Relaxed structures from a DFT study of MeSH adsorbed on bare NiSi(010), in the setting Pnma, whose b is the shortest axis

They can include metastable forms and reference structures, such as a clean host or a free molecule. Learned potentials proposed many of the starting structures, and made any amorphous part.

A slab (CH4Ni40SSi40), relaxed in r2SCAN+rVV10 with the first 32 atoms held:
86
Lattice="10.1792 0 0 0 11.0949 0 0 0 28" pbc="T T F"
Si 4.181 0.468 5
Si 9.271 0.468 5
Si 1.636 2.305 5
Si 6.726 2.305 5
Ni 5.048 3.819 5
Ni 10.138 3.819 5
Ni 2.503 4.502 5
Ni 7.593 4.502 5
Si 4.181 6.016 5
Si 9.271 6.016 5
Si 1.636 7.853 5
Si 6.726 7.853 5
Ni 5.048 9.367 5
Ni 10.138 9.367 5
Ni 2.503 10.049 5
Ni 7.593 10.049 5
Ni 2.586 1.046 6.674
Ni 7.676 1.046 6.674
Ni 0.041 1.728 6.674
Ni 5.131 1.728 6.674
Si 3.453 3.242 6.674
Si 8.543 3.242 6.674
Si 0.908 5.079 6.674
Si 5.998 5.079 6.674
Ni 2.586 6.593 6.674
Ni 7.676 6.593 6.674
Ni 0.041 7.276 6.674
Ni 5.131 7.276 6.674
Si 3.453 8.79 6.674
Si 8.543 8.79 6.674
Si 0.908 10.627 6.674
Si 5.998 10.627 6.674
Si 4.185 5.858 8.197
Si 9.271 5.858 8.203
Si 1.636 8.014 8.203
Si 6.716 8.014 8.206
Ni 2.47 4.415 8.331
Si 4.158 0.567 8.411
Si 9.272 0.564 8.424
Si 1.62 2.218 8.41
Si 6.713 2.214 8.415
Ni 5.03 3.731 8.378
Ni 10.116 3.73 8.366
Ni 7.564 4.409 8.359
Ni 5.003 9.471 8.388
Ni 10.115 9.464 8.371
Ni 2.482 10.138 8.368
Ni 7.582 10.142 8.358
Ni 2.583 6.602 9.625
Ni 7.676 6.614 9.648
Ni 0.043 7.248 9.648
Ni 5.107 7.267 9.648
Si 0.897 5.135 9.924
Si 5.973 5.168 9.919
Si 8.519 8.711 9.916
Si 3.362 8.72 9.99
Ni 2.545 1.124 10.217
Ni 7.643 1.102 10.223
Ni 0.017 1.668 10.244
Ni 5.079 1.687 10.222
Si 3.455 3.338 10.159
Si 8.592 3.315 10.175
Si 1.011 10.515 10.215
Si 6.081 10.55 10.158
Ni 7.557 4.931 11.523
Ni 5.033 8.949 11.499
Ni 10.1 8.922 11.52
Si 4.117 11.062 11.493
Si 9.223 0.02 11.605
Si 6.68 2.752 11.614
Ni 4.972 4.166 11.589
Ni 10.073 4.18 11.62
Ni 2.469 4.958 11.556
Si 4.295 6.395 11.606
Si 9.356 6.399 11.604
Si 1.692 7.389 11.571
Si 6.82 7.457 11.608
Ni 7.533 9.677 11.624
Si 1.602 2.753 11.683
Ni 2.429 9.619 11.849
H 0.969 0.087 13.754
S 1.878 10.2 13.958
H 3.383 0.999 14.121
C 3.146 0.139 14.749
H 4.028 10.606 14.859
H 2.792 0.462 15.726

A slab (CH4Ni40SSi40), relaxed in r2SCAN+rVV10 with the first 32 atoms held:
86
Lattice="10.1792 0 0 0 11.0949 0 0 0 28" pbc="T T F"
Si 4.181 0.468 5
Si 9.271 0.468 5
Si 1.636 2.305 5
Si 6.726 2.305 5
Ni 5.048 3.819 5
Ni 10.138 3.819 5
Ni 2.503 4.502 5
Ni 7.593 4.502 5
Si 4.181 6.016 5
Si 9.271 6.016 5
Si 1.636 7.853 5
Si 6.726 7.853 5
Ni 5.048 9.367 5
Ni 10.138 9.367 5
Ni 2.503 10.049 5
Ni 7.593 10.049 5
Ni 2.586 1.046 6.674
Ni 7.676 1.046 6.674
Ni 0.041 1.728 6.674
Ni 5.131 1.728 6.674
Si 3.453 3.242 6.674
Si 8.543 3.242 6.674
Si 0.908 5.079 6.674
Si 5.998 5.079 6.674
Ni 2.586 6.593 6.674
Ni 7.676 6.593 6.674
Ni 0.041 7.276 6.674
Ni 5.131 7.276 6.674
Si 3.453 8.79 6.674
Si 8.543 8.79 6.674
Si 0.908 10.627 6.674
Si 5.998 10.627 6.674
Si 4.188 5.86 8.2
Si 9.27 5.857 8.201
Si 1.638 8.016 8.202
Si 6.714 8.012 8.206
Ni 2.473 4.415 8.335
Si 4.16 0.567 8.414
Si 9.268 0.565 8.424
Si 1.621 2.216 8.411
Si 6.712 2.211 8.417
Ni 5.031 3.731 8.376
Ni 10.117 3.729 8.369
Ni 7.562 4.408 8.359
Ni 5.003 9.468 8.38
Ni 10.115 9.465 8.374
Ni 2.484 10.139 8.364
Ni 7.58 10.142 8.363
Ni 2.587 6.606 9.625
Ni 7.674 6.612 9.65
Ni 0.042 7.249 9.644
Ni 5.108 7.268 9.656
Si 0.896 5.142 9.921
Si 5.97 5.166 9.922
Si 8.514 8.707 9.911
Si 3.37 8.731 9.991
Ni 2.549 1.122 10.221
Ni 7.638 1.099 10.23
Ni 0.015 1.669 10.245
Ni 5.079 1.682 10.23
Si 3.469 3.34 10.16
Si 8.586 3.314 10.172
Si 1.023 10.514 10.209
Si 6.06 10.552 10.159
Ni 7.555 4.929 11.526
Ni 10.098 8.926 11.507
Ni 5.031 8.951 11.515
Si 4.125 11.079 11.546
Si 9.23 0.012 11.588
Si 6.679 2.753 11.621
Ni 4.973 4.172 11.601
Ni 10.07 4.182 11.615
Ni 2.469 4.958 11.55
Si 4.293 6.401 11.615
Si 9.354 6.4 11.601
Si 1.692 7.391 11.562
Si 6.822 7.461 11.609
Ni 7.531 9.683 11.615
Si 1.599 2.763 11.655
Ni 2.427 9.615 11.849
S 1.843 10.344 13.905
H 0.063 8.871 14.381
H 2.991 10.352 14.615
H 1.611 8.1 14.789
C 1.035 9.021 14.851
H 0.907 9.344 15.882

A slab (CH4Ni40SSi40), relaxed in r2SCAN+rVV10 with the first 32 atoms held:
86
Lattice="10.1792 0 0 0 11.0949 0 0 0 28" pbc="T T F"
Si 4.181 0.468 5
Si 9.271 0.468 5
Si 1.636 2.305 5
Si 6.726 2.305 5
Ni 5.048 3.819 5
Ni 10.138 3.819 5
Ni 2.503 4.502 5
Ni 7.593 4.502 5
Si 4.181 6.016 5
Si 9.271 6.016 5
Si 1.636 7.853 5
Si 6.726 7.853 5
Ni 5.048 9.367 5
Ni 10.138 9.367 5
Ni 2.503 10.049 5
Ni 7.593 10.049 5
Ni 2.586 1.046 6.674
Ni 7.676 1.046 6.674
Ni 0.041 1.728 6.674
Ni 5.131 1.728 6.674
Si 3.453 3.242 6.674
Si 8.543 3.242 6.674
Si 0.908 5.079 6.674
Si 5.998 5.079 6.674
Ni 2.586 6.593 6.674
Ni 7.676 6.593 6.674
Ni 0.041 7.276 6.674
Ni 5.131 7.276 6.674
Si 3.453 8.79 6.674
Si 8.543 8.79 6.674
Si 0.908 10.627 6.674
Si 5.998 10.627 6.674
Si 4.188 5.858 8.199
Si 9.27 5.858 8.202
Si 1.637 8.015 8.202
Si 6.715 8.011 8.207
Ni 2.473 4.414 8.335
Si 4.16 0.567 8.414
Si 9.267 0.564 8.423
Si 1.621 2.216 8.411
Si 6.713 2.211 8.418
Ni 5.032 3.73 8.376
Ni 10.117 3.73 8.369
Ni 7.562 4.409 8.358
Ni 5.003 9.469 8.382
Ni 10.115 9.465 8.374
Ni 2.483 10.138 8.362
Ni 7.579 10.141 8.363
Ni 2.587 6.604 9.623
Ni 0.042 7.25 9.647
Ni 7.674 6.612 9.652
Ni 5.109 7.266 9.655
Si 0.896 5.142 9.921
Si 5.971 5.165 9.922
Si 8.514 8.709 9.914
Si 3.37 8.729 9.987
Ni 2.548 1.121 10.221
Ni 7.639 1.099 10.231
Ni 0.014 1.67 10.242
Ni 5.08 1.682 10.23
Si 3.47 3.339 10.16
Si 8.584 3.314 10.172
Si 1.021 10.516 10.209
Si 6.06 10.553 10.161
Ni 7.556 4.93 11.528
Ni 2.47 4.956 11.549
Ni 5.03 8.949 11.511
Ni 10.1 8.929 11.51
Si 4.121 11.079 11.546
Si 9.232 0.013 11.592
Si 6.68 2.752 11.625
Ni 4.974 4.172 11.601
Ni 10.07 4.18 11.613
Si 4.293 6.4 11.613
Si 9.355 6.399 11.604
Si 1.692 7.387 11.561
Si 6.822 7.463 11.61
Ni 7.531 9.685 11.616
Si 1.598 2.76 11.654
Ni 2.426 9.612 11.841
S 1.889 10.198 13.955
H 1.042 9.227 14.348
H 3.623 8.711 14.756
H 4.082 10.423 14.807
C 3.284 9.712 15.016
H 2.989 9.777 16.061

A slab (CH4Ni40SSi40), relaxed in r2SCAN+rVV10 with the first 32 atoms held:
86
Lattice="10.1792 0 0 0 11.0949 0 0 0 28" pbc="T T F"
Si 4.181 0.468 5
Si 9.271 0.468 5
Si 1.636 2.305 5
Si 6.726 2.305 5
Ni 5.048 3.819 5
Ni 10.138 3.819 5
Ni 2.503 4.502 5
Ni 7.593 4.502 5
Si 4.181 6.016 5
Si 9.271 6.016 5
Si 1.636 7.853 5
Si 6.726 7.853 5
Ni 5.048 9.367 5
Ni 10.138 9.367 5
Ni 2.503 10.049 5
Ni 7.593 10.049 5
Ni 2.586 1.046 6.674
Ni 7.676 1.046 6.674
Ni 0.041 1.728 6.674
Ni 5.131 1.728 6.674
Si 3.453 3.242 6.674
Si 8.543 3.242 6.674
Si 0.908 5.079 6.674
Si 5.998 5.079 6.674
Ni 2.586 6.593 6.674
Ni 7.676 6.593 6.674
Ni 0.041 7.276 6.674
Ni 5.131 7.276 6.674
Si 3.453 8.79 6.674
Si 8.543 8.79 6.674
Si 0.908 10.627 6.674
Si 5.998 10.627 6.674
Si 4.178 5.834 8.187
Si 9.264 5.834 8.179
Si 1.629 8.041 8.183
Si 6.723 8.033 8.183
Si 4.169 0.569 8.416
Si 9.26 0.587 8.438
Si 1.616 2.208 8.405
Si 6.717 2.189 8.442
Ni 5.026 3.713 8.388
Ni 10.116 3.716 8.372
Ni 2.466 4.389 8.371
Ni 7.555 4.392 8.357
Ni 5.014 9.474 8.359
Ni 10.099 9.487 8.377
Ni 2.48 10.153 8.379
Ni 7.578 10.157 8.37
Ni 2.579 6.616 9.585
Ni 7.669 6.611 9.598
Ni 0.032 7.252 9.585
Ni 5.126 7.26 9.601
Si 0.878 5.166 9.902
Si 5.966 5.167 9.903
Si 3.421 8.7 9.905
Si 8.509 8.707 9.901
Ni 2.544 1.074 10.178
Ni 5.078 1.677 10.241
Si 3.421 3.286 10.202
Si 8.605 3.312 10.172
Si 0.894 10.582 10.2
Si 6.066 10.555 10.179
Ni 7.656 1.102 10.294
Ni 0.025 1.689 10.254
Ni 7.57 4.945 11.48
Ni 2.448 4.971 11.496
Ni 5.028 8.917 11.488
Ni 10.09 8.911 11.477
Si 6.661 2.773 11.578
Ni 4.955 4.183 11.573
Ni 10.08 4.201 11.604
Si 4.259 6.42 11.561
Si 9.365 6.433 11.575
Si 1.704 7.43 11.559
Si 6.824 7.435 11.577
Ni 2.411 9.664 11.585
Ni 7.538 9.661 11.609
Si 4.113 11.08 11.566
Si 9.233 0.076 11.767
Si 1.604 2.7 11.751
H 1.985 2.136 13.084
H 9.588 2.837 13.538
S 9.632 0.427 13.839
H 7.988 2.204 14.011
C 9.063 2.112 14.179
H 9.29 2.326 15.222

A slab (CH4Ni40SSi40), relaxed in r2SCAN+rVV10 with the first 32 atoms held:
86
Lattice="10.1792 0 0 0 11.0949 0 0 0 28" pbc="T T F"
Si 4.181 0.468 5
Si 9.271 0.468 5
Si 1.636 2.305 5
Si 6.726 2.305 5
Ni 5.048 3.819 5
Ni 10.138 3.819 5
Ni 2.503 4.502 5
Ni 7.593 4.502 5
Si 4.181 6.016 5
Si 9.271 6.016 5
Si 1.636 7.853 5
Si 6.726 7.853 5
Ni 5.048 9.367 5
Ni 10.138 9.367 5
Ni 2.503 10.049 5
Ni 7.593 10.049 5
Ni 2.586 1.046 6.674
Ni 7.676 1.046 6.674
Ni 0.041 1.728 6.674
Ni 5.131 1.728 6.674
Si 3.453 3.242 6.674
Si 8.543 3.242 6.674
Si 0.908 5.079 6.674
Si 5.998 5.079 6.674
Ni 2.586 6.593 6.674
Ni 7.676 6.593 6.674
Ni 0.041 7.276 6.674
Ni 5.131 7.276 6.674
Si 3.453 8.79 6.674
Si 8.543 8.79 6.674
Si 0.908 10.627 6.674
Si 5.998 10.627 6.674
Si 9.251 0.49 8.346
Ni 5.042 3.77 8.345
Ni 10.125 3.778 8.34
Si 9.272 5.937 8.275
Si 4.178 5.957 8.287
Si 1.641 7.926 8.281
Si 6.702 7.931 8.264
Ni 5.03 9.413 8.342
Si 4.182 0.525 8.403
Si 6.72 2.246 8.389
Si 1.647 2.27 8.369
Ni 7.57 4.446 8.367
Ni 2.488 4.457 8.368
Ni 10.125 9.406 8.358
Ni 2.5 10.096 8.354
Ni 7.577 10.093 8.361
Ni 7.657 6.603 9.796
Ni 0.052 7.264 9.849
Ni 2.587 6.601 9.865
Ni 5.129 7.264 9.889
Ni 0.025 1.718 10.006
Si 0.88 5.139 9.958
Si 5.949 5.127 9.953
Si 8.526 8.727 9.951
Si 3.459 8.761 9.973
Ni 2.572 1.076 10.146
Ni 7.683 1.07 10.148
Si 3.492 3.231 10.07
Si 8.525 3.219 10.095
Si 0.93 10.622 10.079
Si 6.027 10.605 10.088
Ni 5.149 1.693 10.181
Ni 10.037 4.032 11.536
Ni 2.448 4.596 11.489
Ni 7.533 4.674 11.451
Ni 5.05 9.199 11.545
Ni 10.12 9.176 11.495
Si 9.322 0.236 11.642
Si 1.517 2.49 11.645
Ni 4.982 3.982 11.562
Si 4.163 6.125 11.639
Si 9.216 6.21 11.618
Si 6.837 7.739 11.624
Si 1.732 7.775 11.626
Ni 2.479 9.924 11.562
Ni 7.587 9.9 11.556
Si 4.201 0.231 11.661
Si 6.713 2.515 11.771
H 6.984 1.919 13.117
S 0.168 1.494 13.261
H 1.615 10.738 13.805
C 0.993 0.329 14.387
H 0.221 10.871 14.922
H 1.602 0.908 15.08

A slab (CH4Ni40SSi40), relaxed in r2SCAN+rVV10 with the first 32 atoms held:
86
Lattice="10.1792 0 0 0 11.0949 0 0 0 28" pbc="T T F"
Si 4.181 0.468 5
Si 9.271 0.468 5
Si 1.636 2.305 5
Si 6.726 2.305 5
Ni 5.048 3.819 5
Ni 10.138 3.819 5
Ni 2.503 4.502 5
Ni 7.593 4.502 5
Si 4.181 6.016 5
Si 9.271 6.016 5
Si 1.636 7.853 5
Si 6.726 7.853 5
Ni 5.048 9.367 5
Ni 10.138 9.367 5
Ni 2.503 10.049 5
Ni 7.593 10.049 5
Ni 2.586 1.046 6.674
Ni 7.676 1.046 6.674
Ni 0.041 1.728 6.674
Ni 5.131 1.728 6.674
Si 3.453 3.242 6.674
Si 8.543 3.242 6.674
Si 0.908 5.079 6.674
Si 5.998 5.079 6.674
Ni 2.586 6.593 6.674
Ni 7.676 6.593 6.674
Ni 0.041 7.276 6.674
Ni 5.131 7.276 6.674
Si 3.453 8.79 6.674
Si 8.543 8.79 6.674
Si 0.908 10.627 6.674
Si 5.998 10.627 6.674
Si 4.184 5.843 8.197
Si 9.264 5.844 8.186
Si 1.631 8.032 8.19
Si 6.724 8.018 8.195
Si 4.17 0.564 8.413
Si 9.258 0.578 8.428
Si 1.618 2.215 8.402
Si 6.718 2.197 8.438
Ni 5.029 3.718 8.378
Ni 10.117 3.723 8.374
Ni 2.47 4.396 8.37
Ni 7.559 4.399 8.35
Ni 5.015 9.468 8.363
Ni 10.101 9.482 8.377
Ni 2.479 10.147 8.38
Ni 7.578 10.147 8.369
Ni 2.585 6.614 9.607
Ni 7.673 6.605 9.626
Ni 0.035 7.256 9.605
Ni 5.131 7.257 9.63
Si 0.879 5.169 9.904
Si 5.974 5.15 9.912
Si 3.423 8.7 9.911
Si 8.513 8.708 9.907
Ni 2.54 1.074 10.167
Ni 0.027 1.699 10.226
Ni 5.088 1.681 10.234
Si 3.445 3.289 10.187
Si 8.587 3.304 10.167
Si 0.871 10.594 10.206
Si 6.067 10.567 10.166
Ni 7.661 1.099 10.273
Ni 7.574 4.924 11.502
Ni 2.454 4.951 11.493
Ni 10.082 8.922 11.497
Ni 5.03 8.953 11.485
Si 4.112 0.018 11.567
Si 6.687 2.739 11.63
Ni 4.975 4.155 11.584
Ni 10.084 4.182 11.591
Si 4.274 6.385 11.573
Si 9.368 6.417 11.585
Si 1.707 7.45 11.568
Si 6.821 7.454 11.587
Ni 2.408 9.691 11.573
Ni 7.536 9.681 11.602
Si 1.614 2.693 11.741
Si 9.225 0.101 11.781
H 9.563 0.647 13.129
S 2.247 1.814 13.609
H 3.233 3.931 14.276
C 2.456 3.278 14.676
H 1.52 3.826 14.763
H 2.755 2.906 15.655

A slab (CH4Ni40SSi40), relaxed in rev-vdW-DF2 with the first 32 atoms held:
86
Lattice="10.2708 0 0 0 11.1947 0 0 0 28.252" pbc="T T F"
Si 4.219 0.472 5.045
Si 9.354 0.472 5.045
Si 1.651 2.326 5.045
Si 6.787 2.326 5.045
Ni 5.093 3.853 5.045
Ni 10.229 3.853 5.045
Ni 2.526 4.543 5.045
Ni 7.661 4.543 5.045
Si 4.219 6.07 5.045
Si 9.354 6.07 5.045
Si 1.651 7.924 5.045
Si 6.787 7.924 5.045
Ni 5.093 9.451 5.045
Ni 10.229 9.451 5.045
Ni 2.526 10.139 5.045
Ni 7.661 10.139 5.045
Ni 2.609 1.055 6.734
Ni 7.745 1.055 6.734
Ni 0.041 1.744 6.734
Ni 5.177 1.744 6.734
Si 3.484 3.271 6.734
Si 8.62 3.271 6.734
Si 0.916 5.125 6.734
Si 6.052 5.125 6.734
Ni 2.609 6.652 6.734
Ni 7.745 6.652 6.734
Ni 0.041 7.341 6.734
Ni 5.177 7.341 6.734
Si 3.484 8.869 6.734
Si 8.62 8.869 6.734
Si 0.916 10.723 6.734
Si 6.052 10.723 6.734
Si 4.217 5.946 8.299
Si 9.341 5.942 8.298
Si 6.763 8.05 8.305
Si 1.642 8.056 8.298
Ni 5.075 3.784 8.438
Ni 10.207 3.78 8.432
Ni 2.499 4.467 8.404
Ni 7.633 4.461 8.426
Ni 5.049 9.537 8.442
Ni 10.209 9.537 8.438
Ni 2.506 10.211 8.425
Ni 7.645 10.215 8.425
Si 4.182 0.559 8.478
Si 9.337 0.557 8.488
Si 1.622 2.244 8.477
Si 6.758 2.242 8.48
Ni 2.611 6.67 9.773
Ni 7.742 6.675 9.804
Ni 0.041 7.311 9.793
Ni 5.155 7.331 9.816
Si 0.918 5.174 10.01
Si 6.038 5.193 10.016
Si 8.602 8.803 10.002
Si 3.421 8.832 10.082
Si 8.659 3.327 10.23
Si 3.498 3.359 10.222
Si 6.102 10.659 10.213
Ni 2.576 1.121 10.285
Ni 7.708 1.1 10.285
Ni 0.019 1.69 10.304
Ni 5.128 1.706 10.28
Si 1.018 10.627 10.261
Ni 7.628 4.884 11.628
Ni 5.078 9.121 11.627
Ni 10.19 9.085 11.604
Si 4.188 0.069 11.689
Si 9.317 0.078 11.708
Si 6.749 2.704 11.736
Ni 5.03 4.139 11.685
Ni 10.171 4.154 11.693
Ni 2.49 4.932 11.657
Si 4.333 6.361 11.742
Si 9.434 6.368 11.723
Si 1.708 7.543 11.69
Si 6.876 7.621 11.734
Ni 7.605 9.839 11.693
Si 1.624 2.726 11.768
Ni 2.456 9.785 11.916
S 1.804 10.592 13.948
H 0.106 9.025 14.502
H 2.949 10.709 14.677
H 1.712 8.368 14.947
C 1.073 9.259 14.965
H 0.923 9.625 15.987

A slab (CH4Ni40SSi40), relaxed in vdW-DF2 with the first 32 atoms held:
86
Lattice="10.5823 0 0 0 11.5342 0 0 0 29.1088" pbc="T T F"
Si 4.347 0.486 5.198
Si 9.638 0.486 5.198
Si 1.701 2.396 5.198
Si 6.992 2.396 5.198
Ni 5.248 3.97 5.198
Ni 10.54 3.97 5.198
Ni 2.602 4.68 5.198
Ni 7.894 4.68 5.198
Si 4.347 6.254 5.198
Si 9.638 6.254 5.198
Si 1.701 8.164 5.198
Si 6.992 8.164 5.198
Ni 5.248 9.738 5.198
Ni 10.54 9.738 5.198
Ni 2.602 10.447 5.198
Ni 7.894 10.447 5.198
Ni 2.688 1.087 6.938
Ni 7.98 1.087 6.938
Ni 0.043 1.796 6.938
Ni 5.334 1.796 6.938
Si 3.59 3.37 6.938
Si 8.881 3.37 6.938
Si 0.944 5.28 6.938
Si 6.236 5.28 6.938
Ni 2.688 6.854 6.938
Ni 7.98 6.854 6.938
Ni 0.043 7.564 6.938
Ni 5.334 7.564 6.938
Si 3.59 9.138 6.938
Si 8.881 9.138 6.938
Si 0.944 11.048 6.938
Si 6.236 11.048 6.938
Si 4.294 0.469 8.641
Si 6.963 2.414 8.645
Si 4.317 6.229 8.64
Si 9.599 6.218 8.627
Si 1.669 8.205 8.633
Si 6.945 8.196 8.639
Si 9.614 0.471 8.654
Si 1.666 2.404 8.656
Ni 5.254 3.999 8.661
Ni 10.543 3.989 8.663
Ni 2.606 4.645 8.654
Ni 7.896 4.643 8.671
Ni 5.236 9.778 8.68
Ni 10.548 9.779 8.685
Ni 2.601 10.423 8.659
Ni 7.897 10.429 8.65
Ni 5.3 1.75 10.348
Ni 2.657 6.904 10.323
Ni 0.001 7.508 10.33
Ni 2.668 1.145 10.421
Ni 7.952 1.133 10.389
Ni 0.027 1.724 10.414
Si 3.616 3.35 10.399
Si 8.918 3.317 10.408
Si 0.971 5.324 10.378
Si 6.245 5.336 10.388
Ni 7.942 6.905 10.354
Ni 5.282 7.527 10.375
Si 8.881 9.086 10.368
Si 6.274 11.083 10.394
Si 3.564 9.128 10.457
Si 1.05 11.05 10.458
Ni 5.23 4.011 11.926
Ni 10.52 4.023 11.924
Ni 2.587 4.697 11.927
Ni 7.872 4.67 11.904
Ni 5.246 9.746 11.922
Ni 10.508 9.707 11.886
Ni 7.87 10.393 11.932
Si 4.372 0.346 12.018
Si 9.612 0.324 12.044
Si 1.657 8.177 12.038
Si 6.975 2.527 12.059
Si 1.694 2.566 12.067
Si 4.344 6.163 12.081
Si 9.62 6.16 12.053
Si 6.985 8.247 12.071
Ni 2.583 10.343 12.193
S 2.071 11.09 14.475
H 0.26 9.637 15.071
H 3.275 11.033 15.092
H 1.809 8.797 15.323
C 1.272 9.733 15.46
H 1.244 10.026 16.507

A slab (CH4Ni40SSi40), relaxed in RPBE with the first 32 atoms held:
86
Lattice="10.3644 0 0 0 11.2968 0 0 0 28.5096" pbc="T T F"
Si 4.257 0.476 5.091
Si 9.44 0.476 5.091
Si 1.666 2.347 5.091
Si 6.848 2.347 5.091
Ni 5.14 3.889 5.091
Ni 10.322 3.889 5.091
Ni 2.549 4.584 5.091
Ni 7.731 4.584 5.091
Si 4.257 6.125 5.091
Si 9.44 6.125 5.091
Si 1.666 7.996 5.091
Si 6.848 7.996 5.091
Ni 5.14 9.537 5.091
Ni 10.322 9.537 5.091
Ni 2.549 10.232 5.091
Ni 7.731 10.232 5.091
Ni 2.633 1.065 6.795
Ni 7.816 1.065 6.795
Ni 0.042 1.759 6.795
Ni 5.224 1.759 6.795
Si 3.516 3.301 6.795
Si 8.699 3.301 6.795
Si 0.924 5.171 6.795
Si 6.107 5.171 6.795
Ni 2.633 6.713 6.795
Ni 7.816 6.713 6.795
Ni 0.042 7.408 6.795
Ni 5.224 7.408 6.795
Si 3.516 8.95 6.795
Si 8.699 8.95 6.795
Si 0.924 10.82 6.795
Si 6.107 10.82 6.795
Si 4.261 5.939 8.325
Si 9.434 5.937 8.326
Si 1.663 8.189 8.329
Si 6.831 8.185 8.334
Ni 5.12 3.782 8.531
Ni 10.295 3.78 8.525
Ni 2.512 4.477 8.489
Ni 7.694 4.467 8.515
Ni 5.086 9.663 8.546
Ni 10.297 9.662 8.544
Ni 2.524 10.339 8.532
Ni 7.716 10.341 8.522
Si 4.234 0.591 8.561
Si 9.435 0.588 8.572
Si 1.648 2.247 8.556
Si 6.833 2.236 8.57
Ni 2.624 6.728 9.745
Ni 7.806 6.734 9.77
Ni 0.038 7.374 9.768
Ni 5.192 7.393 9.776
Si 0.905 5.239 10.078
Si 6.072 5.266 10.08
Si 8.665 8.852 10.07
Si 3.417 8.872 10.164
Ni 7.777 1.126 10.425
Ni 2.59 1.163 10.405
Ni 0.011 1.693 10.433
Ni 5.167 1.704 10.42
Si 3.551 3.413 10.357
Si 8.754 3.384 10.372
Si 1.104 10.671 10.445
Si 6.187 10.736 10.367
Ni 2.516 5.079 11.74
Ni 7.689 5.052 11.72
Si 1.718 7.477 11.743
Ni 10.286 9.048 11.703
Ni 5.13 9.07 11.699
Si 4.153 11.22 11.67
Si 9.405 11.258 11.726
Si 1.614 2.849 11.814
Si 6.787 2.834 11.791
Ni 5.068 4.291 11.821
Ni 10.254 4.301 11.832
Si 9.52 6.548 11.782
Si 4.376 6.551 11.798
Si 6.954 7.562 11.793
Ni 7.676 9.815 11.833
Ni 2.494 9.69 12.135
S 2.118 10.304 14.346
H 3.354 10.232 14.899
H 0.35 8.836 14.987
H 1.924 8.007 15.176
C 1.382 8.944 15.338
H 1.389 9.23 16.397

A slab (CH4Ni40SSi40), relaxed in rev-vdW-DF2 with the first 32 atoms held:
86
Lattice="10.2708 0 0 0 11.1947 0 0 0 28.252" pbc="T T F"
Si 4.219 0.472 5.045
Si 9.354 0.472 5.045
Si 1.651 2.326 5.045
Si 6.787 2.326 5.045
Ni 5.093 3.853 5.045
Ni 10.229 3.853 5.045
Ni 2.526 4.543 5.045
Ni 7.661 4.543 5.045
Si 4.219 6.07 5.045
Si 9.354 6.07 5.045
Si 1.651 7.924 5.045
Si 6.787 7.924 5.045
Ni 5.093 9.451 5.045
Ni 10.229 9.451 5.045
Ni 2.526 10.139 5.045
Ni 7.661 10.139 5.045
Ni 2.609 1.055 6.734
Ni 7.745 1.055 6.734
Ni 0.041 1.744 6.734
Ni 5.177 1.744 6.734
Si 3.484 3.271 6.734
Si 8.62 3.271 6.734
Si 0.916 5.125 6.734
Si 6.052 5.125 6.734
Ni 2.609 6.652 6.734
Ni 7.745 6.652 6.734
Ni 0.041 7.341 6.734
Ni 5.177 7.341 6.734
Si 3.484 8.869 6.734
Si 8.62 8.869 6.734
Si 0.916 10.723 6.734
Si 6.052 10.723 6.734
Si 9.32 0.49 8.413
Si 1.65 2.297 8.433
Ni 5.087 3.813 8.409
Ni 10.213 3.823 8.408
Ni 2.509 4.504 8.436
Ni 7.636 4.492 8.438
Si 4.201 6.028 8.371
Si 9.339 6.008 8.361
Si 1.642 7.981 8.366
Si 6.749 7.981 8.351
Ni 5.073 9.492 8.411
Ni 10.214 9.488 8.432
Ni 2.519 10.178 8.421
Ni 7.641 10.174 8.429
Si 4.207 0.522 8.468
Si 6.768 2.271 8.454
Ni 7.718 6.664 9.921
Si 0.898 5.179 10.045
Si 6.008 5.165 10.043
Ni 2.606 6.666 9.982
Ni 0.044 7.326 9.964
Ni 5.166 7.325 10.003
Si 8.603 8.811 10.041
Ni 0.025 1.733 10.072
Si 3.536 3.263 10.133
Si 3.498 8.849 10.061
Ni 2.599 1.09 10.21
Ni 7.747 1.082 10.215
Ni 5.195 1.704 10.245
Si 8.609 3.245 10.161
Si 0.948 10.726 10.152
Si 6.082 10.703 10.158
Ni 10.134 4.037 11.621
Ni 2.47 4.599 11.587
Ni 7.597 4.671 11.551
Ni 5.085 9.329 11.644
Ni 10.208 9.3 11.581
Si 9.395 0.26 11.723
Si 1.532 2.48 11.736
Ni 5.029 3.991 11.657
Si 9.295 6.207 11.724
Si 1.72 7.882 11.73
Si 6.86 7.85 11.731
Ni 2.506 10.037 11.654
Ni 7.65 10.009 11.65
Si 4.231 0.277 11.775
Si 4.191 6.136 11.752
Si 6.762 2.506 11.863
H 7.031 1.889 13.212
S 0.148 1.51 13.37
H 1.579 10.821 13.918
C 0.961 0.325 14.504
H 0.177 10.974 15.045
H 1.582 0.903 15.2
